Relaxed structures: P63/mmc Mg(10-10) on Cmce FeSi2(110)

6 cells of Mg(10-10) on 2 of FeSi2(110), with [1-210] along [1-10]; the film is strained by −0.9% and −1.4% in the plane and +0.8% along its normal. The learned potential PET-MAD placed the film on the substrate, for up to three pairs of terminations. DFT then relaxed up to 6 Å on each side of the interface, with the rest of the substrate held and the rest of the film rigid, and the same atoms of each slab alone.

The interface (Fe64Mg60Si128), relaxed in r2SCAN+rVV10:
252
Lattice="6.2298 0 0 0 15.4857 0 0 0 50.4" pbc="T T F"
Si 4.795 2.154 7.066
Si 1.731 3.487 7.103
Si 4.795 9.897 7.066
Si 1.731 11.23 7.103
Si 2.007 7.396 7.263
Si 2.007 15.139 7.263
Si 5.178 5.646 7.392
Si 5.178 13.388 7.392
Fe 0.629 1.52 7.659
Fe 0.629 9.262 7.659
Fe 4.267 0.039 7.783
Fe 4.267 7.782 7.783
Fe 3.741 3.915 8.13
Fe 3.741 11.658 8.13
Fe 1.194 5.393 8.251
Fe 1.194 13.135 8.251
Si 2.834 1.769 8.384
Si 2.834 9.511 8.384
Si 6.019 3.582 8.565
Si 6.019 11.325 8.565
Si 0.032 7.351 8.802
Si 0.032 15.094 8.802
Si 3.282 6.026 8.92
Si 3.282 13.769 8.92
Si 0.871 1.771 9.932
Si 0.871 9.514 9.932
Si 4.133 0.38 10.032
Si 4.133 8.123 10.032
Si 4.336 4.256 10.308
Si 4.336 11.999 10.308
Si 1.305 5.977 10.453
Si 1.305 13.72 10.453
Fe 2.971 2.411 10.63
Fe 2.971 10.154 10.63
Fe 0.382 3.868 10.776
Fe 0.382 11.611 10.776
Fe 6.109 -0.001 11.149
Fe 6.109 7.742 11.149
Fe 3.514 6.281 11.294
Fe 3.514 14.024 11.294
Si 5.197 2.113 11.42
Si 5.197 9.856 11.42
Si 2.148 0.374 11.571
Si 2.148 8.116 11.571
Si 2.365 4.253 11.866
Si 5.621 5.629 11.948
Si 2.365 11.996 11.866
Si 5.621 13.372 11.948
Si 3.246 2.114 12.942
Si 3.246 9.857 12.942
Si 0.268 3.487 13.04
Si 0.268 11.229 13.04
Si 0.492 7.358 13.324
Si 0.492 15.101 13.324
Si 3.668 5.629 13.481
Si 3.668 13.372 13.481
Fe 5.35 1.452 13.613
Fe 5.35 9.195 13.613
Fe 2.763 0 13.757
Fe 2.763 7.743 13.757
Fe 2.25 3.871 14.16
Fe 2.25 11.614 14.16
Fe 5.892 5.323 14.303
Fe 5.892 13.066 14.303
Si 1.344 1.758 14.435
Si 1.344 9.5 14.435
Si 4.521 3.487 14.592
Si 4.521 11.229 14.592
Si 4.744 7.358 14.877
Si 4.744 15.101 14.877
Si 1.767 5.985 14.974
Si 1.767 13.728 14.974
Si 5.622 1.758 15.968
Si 5.622 9.5 15.968
Si 2.644 0.385 16.066
Si 2.644 8.128 16.066
Si 2.868 4.256 16.35
Si 2.868 11.999 16.35
Si 6.045 5.985 16.507
Si 6.045 13.728 16.507
Fe 1.497 2.42 16.639
Fe 1.497 10.162 16.639
Fe 5.139 3.871 16.783
Fe 5.139 11.614 16.783
Fe 4.626 0 17.186
Fe 4.626 7.743 17.186
Fe 2.038 6.291 17.329
Fe 2.038 14.034 17.329
Si 3.72 2.114 17.461
Si 3.72 9.857 17.461
Si 0.667 0.385 17.618
Si 0.667 8.128 17.618
Si 0.89 4.256 17.903
Si 0.89 11.999 17.903
Si 4.143 5.629 18
Si 4.143 13.372 18
Si 1.768 2.114 18.994
Si 1.768 9.857 18.994
Si 5.02 3.487 19.091
Si 5.02 11.229 19.091
Si 5.244 7.358 19.376
Si 5.244 15.101 19.376
Si 2.191 5.629 19.533
Si 2.191 13.372 19.533
Fe 3.873 1.452 19.665
Fe 3.873 9.195 19.665
Fe 1.285 0 19.809
Fe 1.285 7.743 19.809
Fe 0.772 3.871 20.212
Fe 0.772 11.614 20.212
Fe 4.414 5.323 20.355
Fe 4.414 13.066 20.355
Si 6.096 1.758 20.487
Si 6.096 9.5 20.487
Si 3.043 3.487 20.644
Si 3.043 11.229 20.644
Si 3.267 7.358 20.929
Si 3.267 15.101 20.929
Si 0.289 5.985 21.026
Si 0.289 13.728 21.026
Si 4.144 1.758 22.02
Si 4.144 9.5 22.02
Si 1.167 0.385 22.117
Si 1.167 8.128 22.117
Si 1.39 4.256 22.402
Si 1.39 11.999 22.402
Si 4.567 5.985 22.559
Si 4.567 13.728 22.559
Fe 0.019 2.42 22.691
Fe 0.019 10.162 22.691
Fe 3.661 3.871 22.835
Fe 3.661 11.614 22.835
Fe 3.148 0 23.238
Fe 3.148 7.743 23.238
Fe 0.56 6.291 23.381
Fe 0.56 14.034 23.381
Si 2.242 2.114 23.513
Si 2.242 9.857 23.513
Si 5.419 0.385 23.67
Si 5.419 8.128 23.67
Si 5.643 4.256 23.955
Si 5.643 11.999 23.955
Si 2.665 5.629 24.052
Si 2.665 13.372 24.052
Si 0.292 2.114 25.046
Si 0.283 9.86 25.046
Si 3.542 3.488 25.138
Si 3.544 11.231 25.144
Si 3.759 7.366 25.429
Si 3.771 15.1 25.425
Si 0.712 5.631 25.581
Si 0.717 13.367 25.585
Fe 2.4 1.45 25.71
Fe 2.385 9.201 25.727
Fe 6.038 7.749 25.86
Fe 6.035 15.48 25.867
Fe 5.521 3.87 26.257
Fe 5.527 11.618 26.27
Fe 2.932 5.325 26.399
Fe 2.947 13.072 26.415
Si 4.625 1.758 26.546
Si 4.6 9.496 26.55
Si 1.569 3.49 26.696
Si 1.576 11.229 26.708
Si 1.781 7.355 26.985
Si 1.79 15.102 26.968
Si 5.033 5.995 27.06
Si 5.051 13.72 27.09
Si 2.674 1.739 28.045
Si 2.606 9.491 28.108
Si 5.896 0.358 28.185
Si 5.921 8.148 28.185
Si 6.124 4.234 28.444
Si 6.159 11.914 28.456
Si 3.066 5.975 28.619
Si 3.109 13.768 28.623
Fe 4.739 10.12 28.73
Fe 4.752 2.384 28.77
Fe 2.184 3.829 28.875
Fe 2.187 11.608 28.907
Fe 1.675 0.012 29.243
Fe 5.29 6.261 29.34
Fe 1.64 7.709 29.288
Si 0.721 2.116 29.445
Fe 5.304 14.025 29.463
Si 3.941 8.137 29.666
Si 0.703 9.85 29.715
Si 3.939 0.4 29.78
Si 4.204 12.004 29.864
Si 1.163 13.39 29.907
Si 4.189 4.301 29.978
Si 1.143 5.561 30.02
Mg 2.595 2.368 31.232
Mg 5.945 7.372 31.543
Mg 5.462 2.277 31.576
Mg 2.699 7.193 31.755
Mg 4.314 9.919 31.758
Mg 2.533 12.304 31.901
Mg 5.725 12.584 31.939
Mg 0.954 15.22 31.936
Mg 4.054 15.087 32.402
Mg 1.13 9.792 32.567
Mg 1.131 4.724 32.663
Mg 4.285 4.818 32.662
Mg 0.989 2.111 34.219
Mg 4.061 2.16 34.302
Mg 1.059 7.303 34.423
Mg 4.212 7.398 34.351
Mg 1.028 12.467 34.49
Mg 4.136 12.457 34.475
Mg 2.553 15.077 35.23
Mg 5.686 15.069 35.166
Mg 2.619 9.886 35.287
Mg 5.722 9.891 35.292
Mg 2.623 4.737 35.363
Mg 5.735 4.713 35.358
Mg 2.586 2.153 37.181
Mg 5.701 2.153 37.181
Mg 2.586 7.315 37.181
Mg 5.701 7.315 37.181
Mg 2.586 12.477 37.181
Mg 5.701 12.477 37.181
Mg 1.028 4.734 38.095
Mg 4.143 4.734 38.095
Mg 1.028 9.896 38.095
Mg 4.143 9.896 38.095
Mg 1.028 15.058 38.095
Mg 4.143 15.058 38.095
Mg 1.026 2.154 39.945
Mg 4.141 2.154 39.945
Mg 1.026 7.316 39.945
Mg 4.141 7.316 39.945
Mg 1.026 12.478 39.945
Mg 4.141 12.478 39.945
Mg 2.583 4.733 40.823
Mg 5.697 4.733 40.823
Mg 2.583 9.895 40.823
Mg 5.697 9.895 40.823
Mg 2.583 15.057 40.823
Mg 5.697 15.057 40.823
Mg 2.581 2.152 42.733
Mg 5.696 2.152 42.733
Mg 2.581 7.314 42.733
Mg 5.696 7.314 42.733
Mg 2.581 12.475 42.733
Mg 5.696 12.475 42.733
Mg 1.024 4.732 43.535
Mg 4.138 4.732 43.535
Mg 1.024 9.894 43.535
Mg 4.138 9.894 43.535
Mg 1.024 15.056 43.535
Mg 4.138 15.056 43.535

The strained slab of P63/mmc Mg(10-10) alone (Mg60), relaxed in r2SCAN+rVV10:
60
Lattice="6.2298 0 0 0 15.4857 0 0 0 25.6" pbc="T T F"
Mg 2.585 2.136 6.764
Mg 5.7 2.136 6.764
Mg 2.585 7.298 6.764
Mg 5.7 7.298 6.764
Mg 2.585 12.46 6.764
Mg 5.7 12.46 6.764
Mg 1.028 4.717 7.605
Mg 4.143 4.717 7.605
Mg 1.028 9.879 7.605
Mg 4.143 9.879 7.605
Mg 1.028 15.041 7.605
Mg 4.143 15.041 7.605
Mg 1.028 2.136 9.548
Mg 4.143 2.136 9.548
Mg 1.028 7.298 9.548
Mg 4.143 7.298 9.548
Mg 1.028 12.46 9.548
Mg 4.143 12.46 9.548
Mg 2.585 4.717 10.444
Mg 5.7 4.717 10.444
Mg 2.585 9.879 10.444
Mg 5.7 9.879 10.443
Mg 2.585 15.041 10.443
Mg 5.7 15.041 10.443
Mg 2.586 2.136 12.342
Mg 5.701 2.136 12.342
Mg 2.586 7.298 12.342
Mg 5.701 7.298 12.342
Mg 2.586 12.46 12.342
Mg 5.701 12.46 12.342
Mg 1.028 4.717 13.256
Mg 4.143 4.717 13.256
Mg 1.028 9.879 13.256
Mg 4.143 9.879 13.256
Mg 1.028 15.041 13.256
Mg 4.143 15.041 13.256
Mg 1.026 2.137 15.106
Mg 4.141 2.137 15.106
Mg 1.026 7.299 15.106
Mg 4.141 7.299 15.106
Mg 1.026 12.46 15.106
Mg 4.141 12.46 15.106
Mg 2.583 4.716 15.985
Mg 5.697 4.716 15.985
Mg 2.583 9.878 15.985
Mg 5.697 9.878 15.985
Mg 2.583 15.04 15.985
Mg 5.697 15.04 15.985
Mg 2.581 2.135 17.894
Mg 5.696 2.135 17.894
Mg 2.581 7.296 17.894
Mg 5.696 7.296 17.894
Mg 2.581 12.458 17.894
Mg 5.696 12.458 17.894
Mg 1.023 4.715 18.696
Mg 4.138 4.715 18.696
Mg 1.023 9.877 18.696
Mg 4.138 9.877 18.696
Mg 1.023 15.039 18.696
Mg 4.138 15.039 18.696
